Relaxed structures: Fm-3m Ag(110) on P63mc InN(11-20)

6 cells of Ag(110) on 2 of InN(11-20), with [1-10] along [0001]; the film is strained by +0.1% and −0.9% in the plane and +0.4% along its normal. The learned potential PET-MAD placed the film on the substrate, for up to three pairs of terminations. DFT then relaxed up to 6 Å on each side of the interface, with the rest of the substrate held and the rest of the film rigid, and the same atoms of each slab alone.

The interface (Ag48In52N52), relaxed in r2SCAN+rVV10:
152
Lattice="5.723 0 0 0 12.2644 0 0 0 48" pbc="T T F"
N 0.712 1.997 7.346
N 3.573 4.13 7.348
N 0.712 8.13 7.346
N 3.573 10.263 7.348
In 2.737 2.245 7.595
In 5.599 3.882 7.598
In 2.737 8.377 7.595
In 5.599 10.014 7.598
In 0.01 0.993 9.098
N 3.57 1.031 9.143
N 0.709 5.1 9.143
In 2.872 5.137 9.1
In 0.01 7.125 9.098
N 3.57 7.163 9.143
N 0.709 11.232 9.143
In 2.872 11.269 9.1
N 0.695 2.032 10.899
In 2.865 2.053 10.937
In 0.003 4.077 10.938
N 3.556 4.099 10.9
N 0.695 8.164 10.899
In 2.865 8.185 10.937
In 0.003 10.209 10.938
N 3.556 10.231 10.9
In 0.011 1.022 12.679
N 3.566 1.022 12.679
N 0.705 5.11 12.679
In 2.872 5.11 12.679
In 0.011 7.154 12.679
N 3.566 7.154 12.679
N 0.705 11.242 12.679
In 2.872 11.242 12.679
N 0.705 2.044 14.449
In 2.872 2.044 14.449
In 0.011 4.088 14.449
N 3.566 4.088 14.449
N 0.705 8.176 14.449
In 2.872 8.176 14.449
In 0.011 10.22 14.449
N 3.566 10.22 14.449
In 0.011 1.022 16.219
N 3.566 1.022 16.219
N 0.705 5.11 16.219
In 2.872 5.11 16.219
In 0.011 7.154 16.219
N 3.566 7.154 16.219
N 0.705 11.242 16.219
In 2.872 11.242 16.219
N 0.705 2.044 17.989
In 2.872 2.044 17.989
In 0.011 4.088 17.989
N 3.566 4.088 17.989
N 0.705 8.176 17.989
In 2.872 8.176 17.989
In 0.011 10.22 17.989
N 3.566 10.22 17.989
In 0.011 1.022 19.76
N 3.566 1.022 19.76
N 0.705 5.11 19.76
In 2.872 5.11 19.76
In 0.011 7.154 19.76
N 3.566 7.154 19.76
N 0.705 11.242 19.76
In 2.872 11.242 19.76
N 0.705 2.044 21.53
In 2.872 2.044 21.53
In 0.011 4.088 21.53
N 3.566 4.088 21.53
N 0.705 8.176 21.53
In 2.872 8.176 21.53
In 0.011 10.22 21.53
N 3.566 10.22 21.53
In 0.011 1.022 23.3
N 3.566 1.022 23.3
N 0.705 5.11 23.3
In 2.872 5.11 23.3
In 0.011 7.154 23.3
N 3.566 7.154 23.3
N 0.705 11.242 23.3
In 2.872 11.242 23.3
In 5.721 4.095 25.048
In 2.86 8.168 25.049
N 0.707 2.061 25.058
In 2.873 2.069 25.07
N 3.559 4.115 25.081
N 0.697 8.148 25.081
In 0.012 10.195 25.068
N 3.568 10.202 25.057
In 0.015 0.985 26.804
N 3.583 1.029 26.821
N 0.704 5.112 26.847
N 3.565 7.15 26.848
N 0.722 11.232 26.822
In 2.876 11.276 26.803
In 2.865 5.108 26.887
In 0.004 7.155 26.886
In 5.707 3.857 28.407
In 2.847 8.403 28.413
N 3.595 3.929 28.504
N 0.733 8.327 28.507
N 0.734 1.877 28.619
N 3.595 10.383 28.615
In 2.866 1.932 28.66
In 0.005 10.324 28.659
Ag 0.774 0.207 30.326
Ag 3.634 12.037 30.328
Ag 3.856 4.32 30.666
Ag 0.996 7.902 30.661
Ag 1.075 4.17 30.862
Ag 3.939 8.05 30.862
Ag 5.341 10.286 31.847
Ag 2.477 1.943 31.857
Ag 5.242 2.054 31.965
Ag 2.385 10.17 31.96
Ag 2.451 6.147 32.227
Ag 5.314 6.076 32.227
Ag 0.997 0.002 33.365
Ag 3.858 12.219 33.365
Ag 3.836 4.011 33.499
Ag 0.974 8.215 33.494
Ag 1.004 3.978 33.582
Ag 3.866 8.244 33.581
Ag 2.433 1.959 34.906
Ag 5.271 1.967 34.911
Ag 2.409 10.254 34.911
Ag 5.295 10.262 34.905
Ag 2.415 6.118 34.989
Ag 5.277 6.105 34.99
Ag 0.988 4.067 36.374
Ag 3.85 4.067 36.374
Ag 0.988 8.155 36.374
Ag 3.85 8.155 36.374
Ag 0.988 12.243 36.374
Ag 3.85 12.243 36.374
Ag 2.423 2.023 37.801
Ag 5.285 2.023 37.801
Ag 2.423 6.111 37.801
Ag 5.285 6.111 37.801
Ag 2.423 10.199 37.801
Ag 5.285 10.199 37.801
Ag 0.99 4.067 39.302
Ag 3.852 4.067 39.302
Ag 0.99 8.155 39.302
Ag 3.852 8.155 39.302
Ag 0.99 12.243 39.302
Ag 3.852 12.243 39.302
Ag 2.419 2.023 40.632
Ag 5.28 2.023 40.632
Ag 2.419 6.111 40.632
Ag 5.28 6.111 40.632
Ag 2.419 10.2 40.632
Ag 5.28 10.2 40.632

The strained slab of Fm-3m Ag(110) alone (Ag48), relaxed in r2SCAN+rVV10:
48
Lattice="5.723 0 0 0 12.2644 0 0 0 23.04" pbc="T T F"
Ag 0.987 4.069 6.536
Ag 3.847 4.066 6.537
Ag 3.848 8.149 6.537
Ag 0.986 8.152 6.538
Ag 0.985 12.24 6.54
Ag 3.847 12.242 6.54
Ag 2.419 2.021 7.868
Ag 5.283 2.022 7.867
Ag 2.418 6.108 7.868
Ag 5.28 6.109 7.868
Ag 2.421 10.195 7.868
Ag 5.28 10.195 7.869
Ag 0.99 4.064 9.37
Ag 3.852 4.064 9.372
Ag 0.991 8.15 9.372
Ag 3.851 8.15 9.371
Ag 0.988 12.239 9.372
Ag 3.85 12.24 9.372
Ag 2.418 2.02 10.794
Ag 5.28 2.02 10.794
Ag 2.42 6.106 10.795
Ag 5.281 6.106 10.796
Ag 2.419 10.193 10.794
Ag 5.28 10.193 10.795
Ag 0.986 4.062 12.246
Ag 3.847 4.062 12.246
Ag 0.986 8.15 12.246
Ag 3.847 8.15 12.246
Ag 0.986 12.238 12.246
Ag 3.847 12.238 12.246
Ag 2.421 2.018 13.673
Ag 5.282 2.018 13.673
Ag 2.421 6.106 13.673
Ag 5.282 6.106 13.673
Ag 2.421 10.194 13.673
Ag 5.282 10.194 13.673
Ag 0.988 4.062 15.173
Ag 3.849 4.062 15.173
Ag 0.988 8.15 15.173
Ag 3.849 8.15 15.173
Ag 0.988 12.238 15.173
Ag 3.849 12.238 15.173
Ag 2.416 2.018 16.504
Ag 5.278 2.018 16.504
Ag 2.416 6.106 16.504
Ag 5.278 6.106 16.504
Ag 2.416 10.194 16.504
Ag 5.278 10.194 16.504
